Relaxed surfaces of Co3Mn10N13 (R3m)

Miller indices refer to the conventional cell with roughly a = 3.0 Å, c = 94.3 Å. A slab's termination, or an adsorbate's site, needn't be the most stable one. Unless it was free, the lattice is the bulk crystal's, which may come from another functional.

A (0001) slab (6 Co, 20 Mn and 26 N atoms), relaxed in r2SCAN with the first 36 atoms held:
52
Lattice="2.9711 0 0 0 5.1124 0 0 0 44.2095" pbc="T T F"
N 0 0.587 11.827
N 1.486 3.144 11.827
Mn 1.486 1.46 13.008
Mn 0 4.016 13.008
N 0 2.344 14.247
N 1.486 4.9 14.247
Mn 0 0.644 15.443
Mn 1.486 3.2 15.443
N 1.486 1.506 16.649
N 0 4.063 16.649
Mn 0 2.385 17.864
Mn 1.486 4.941 17.864
N 0 0.697 19.073
N 1.486 3.253 19.073
Mn 1.486 1.562 20.28
Mn 0 4.118 20.28
N 0 2.429 21.488
N 1.486 4.985 21.488
Mn 0 0.741 22.698
Mn 1.486 3.297 22.698
N 1.486 1.607 23.905
N 0 4.163 23.905
Mn 0 2.475 25.115
Mn 1.486 5.031 25.115
N 0 0.786 26.33
N 1.486 3.343 26.33
Mn 1.486 1.652 27.533
Mn 0 4.208 27.533
N 0 2.523 28.735
N 1.486 5.08 28.735
Mn 0 0.833 29.949
Mn 1.486 3.389 29.949
N 1.486 1.702 31.175
N 0 4.258 31.175
Mn 1.486 0.02 32.378
Mn 0 2.576 32.378
N 0 0.613 7.294
N 1.486 3.169 7.294
Co 1.486 1.463 7.785
Co 0 4.019 7.785
N 1.486 1.432 9.645
N 0 3.988 9.645
Mn 0 2.264 10.582
Mn 1.486 4.82 10.582
N 0 0.852 33.527
N 1.486 3.408 33.527
Co 1.486 1.73 34.649
Co 0 4.286 34.649
N 1.486 1.731 36.48
N 0 4.287 36.48
Co 1.486 0.02 36.927
Co 0 2.576 36.927

A (0001) slab (6 Co, 20 Mn and 26 N atoms), relaxed in r2SCAN with the first 36 atoms held:
52
Lattice="2.9711 0 0 0 5.1124 0 0 0 44.1774" pbc="T T F"
N 1.486 0.881 11.739
N 0 3.437 11.739
Mn 0 1.738 12.935
Mn 1.486 4.294 12.935
N 0 0.044 14.141
N 1.486 2.6 14.141
Mn 1.486 0.922 15.356
Mn 0 3.478 15.356
N 0 1.79 16.565
N 1.486 4.347 16.565
Mn 0 0.099 17.772
Mn 1.486 2.656 17.772
N 1.486 0.966 18.98
N 0 3.522 18.98
Mn 0 1.834 20.19
Mn 1.486 4.391 20.19
N 0 0.145 21.397
N 1.486 2.701 21.397
Mn 1.486 1.013 22.607
Mn 0 3.569 22.607
N 0 1.88 23.822
N 1.486 4.436 23.822
Mn 0 0.19 25.025
Mn 1.486 2.746 25.025
N 1.486 1.061 26.227
N 0 3.617 26.227
Mn 0 1.926 27.441
Mn 1.486 4.482 27.441
N 0 0.239 28.667
N 1.486 2.795 28.667
Mn 1.486 1.114 29.871
Mn 0 3.67 29.871
N 0 1.968 31.082
N 1.486 4.524 31.082
Co 0 0.281 32.099
Co 1.486 2.837 32.099
N 1.486 2.527 7.282
N 0 5.083 7.282
Mn 1.486 0.798 8.023
Mn 0 3.354 8.023
N 0 1.716 9.416
N 1.486 4.272 9.416
Mn 0 0.002 10.503
Mn 1.486 2.558 10.503
N 0 0.272 33.929
N 1.486 2.828 33.929
Co 1.486 1.112 34.573
Co 0 3.668 34.573
N 1.486 1.217 36.444
N 0 3.773 36.444
Co 0 2.062 36.945
Co 1.486 4.619 36.945
